Computed properties of BaNiSnSb (Cmcm)

This crystal was built from BaCuSnSb (Cmcm; itself a constructed crystal) by replacing Cu by Ni.

Method
Structure relaxed by r2SCAN in our DFT code. Relaxed separately: the hybrid HSE06 (our DFT code), PBEsol (our DFT code) and the machine-learned potential MACE-MPA-0.

Computing times, on virtual CPUs of a shared AMD EPYC server
Method | k-points | One run
r2SCAN (our DFT code) | 7×7×7 | 1.9 min on 1 CPU
PBEsol (our DFT code) | 7×7×7 | 76 s on 1 CPU
rMS-RPBEl (VASP) | 7×7×7 | not given
r2SCAN (our DFT code, second run) | 7×7×7 | 2.1 min on 2 CPUs
HSE06 (our DFT code) | 6×6×6 | 84 s on 8 CPUs
MACE-MPA-0 | n/a | under 1 s on 1 CPU
PBEsol+DMFT (w2dynamics) | 8×8×8 | not given
One run is the wall time to compute the 8-atom cell from scratch, at fixed geometry with those k-points, plus any analysis of its bands, orbitals and charges, which differs between methods. DMFT's k-points and times are for primitive cells, which can have fewer atoms, and one run covers its bands and all the iterations of its loop.

The properties listed below are for a state with no moment on Ni. HSE06 tends to make a metal's bands too wide and its moments too large, so a GGA is often nearer to measurement. The density of states is a broadened average over interpolated bands, and can be 20% or more from the value at the Fermi level itself.

Structure
The crystal is orthorhombic (Cmcm). Its primitive cell in extended XYZ format, in Å:
8
Lattice="0 0 -4.7196 -4.8204 0 0 -2.4102 9.266 0" pbc="T T T"
Ni -4.82 5.766 -3.54
Ni -2.41 3.5 -1.18
Sn -2.41 4.612 -3.54
Sn -4.82 4.654 -1.18
Sb -4.82 8.275 -3.54
Sb -2.41 0.991 -1.18
Ba -4.82 1.9 -3.54
Ba -2.41 7.366 -1.18

Properties
Property | Method and value
Formation energy (eV/atom) | r2SCAN gives −0.635, HSE06 gives −0.637, PBEsol gives −0.624, MACE-MPA-0 gives −0.578
Volume per atom (Å³) | r2SCAN gives 26.35, HSE06 gives 26.01, PBEsol gives 25.34, MACE-MPA-0 gives 26.54
Bulk modulus (GPa) | PBEsol gives 61, MACE-MPA-0 gives 53
Density of states at E_F (states/eV per atom) | r2SCAN gives 0.45, HSE06 gives 0.33, PBEsol gives 0.50
Shear modulus (GPa) | PBEsol gives 30, MACE-MPA-0 gives 21
Debye temperature from elasticity (K) | PBEsol gives 232, MACE-MPA-0 gives 198
Highest phonon at Γ (cm⁻¹) | r2SCAN gives 202, PBEsol gives 215, MACE-MPA-0 gives 197

It has no band gap in r2SCAN. It has none in HSE06 either. Dynamical mean-field theory (PBEsol+DMFT in w2dynamics; U = 8.5 eV and J = 0.93 eV on Ni d; a static U of 2 eV on Sb p) describes the paramagnet at 600 K. Such results depend on U and J, and some true Mott insulators stay metals. The paramagnet is a Fermi liquid. It has a mass enhancement of 1.2 and no large unscreened d moment.

Stability
At 0 K, r2SCAN finds no imaginary vibration at the zone centre.